Relaxed point defects in NTiV2 (I4/mmm)

Each is one defect in a periodic cell, named by the atoms that it adds and removes. Nearby atoms may have rearranged, and its site needn't be the most stable one. Unless it was free, the lattice is the bulk crystal's, which may come from another functional.

One N vacancy (N12Ti13V26, net moment 1.1 μB), relaxed in r2SCAN:
51
Lattice="-7.6007 1.5201 -5.0903 -1.5201 -7.6007 -5.0903 -1.5201 -7.6007 5.0903" pbc="T T T"
V -7.618 -7.584 -7.035
V -7.617 -4.578 -7.035
Ti -9.082 -12.121 -5.09
N -7.589 -10.628 -5.09
Ti -9.121 -9.117 -5.09
Ti -6.085 -9.115 -5.09
N -7.607 -7.595 -5.09
N -4.551 -7.599 -5.09
Ti -6.084 -6.08 -5.09
Ti -3.08 -6.042 -5.09
N -7.606 -4.566 -5.09
N -4.573 -4.548 -5.09
Ti -6.087 -3.045 -5.09
N -7.603 -1.51 -5.09
V -7.604 -13.683 -3.157
V -4.557 -7.599 -3.157
V -1.52 -7.601 -3.232
V -1.519 -4.563 -3.157
V -7.602 -1.517 -3.157
V -7.599 -10.636 -3.149
V -4.562 -10.646 -3.149
V -7.618 -7.584 -3.145
V -7.617 -4.578 -3.145
V -4.565 -4.559 -3.149
V -4.556 -1.522 -3.149
V -6.085 -12.159 -1.942
V -3.039 -12.164 -1.933
V -9.122 -9.118 -1.933
V -6.076 -9.123 -1.942
V -3.024 -9.103 -1.945
V -6.084 -6.082 -1.933
V -3.023 -6.097 -1.945
V -6.079 -3.036 -1.942
V -3.042 -3.045 -1.942
V -3.037 0.001 -1.933
N -3.038 -12.171 0
Ti -4.554 -10.637 0
N -6.068 -9.133 0
N -3.035 -9.115 0
Ti -7.561 -7.639 0
Ti -4.557 -7.601 0
Ti -1.52 -7.601 0
N -6.09 -6.083 0
N -3.034 -6.086 0
Ti -4.556 -4.567 0
Ti -1.52 -4.564 0
N -3.052 -3.053 0
Ti -1.559 -1.56 0
V -3.024 -9.103 1.945
V -3.023 -6.097 1.945
V -1.52 -7.601 3.232
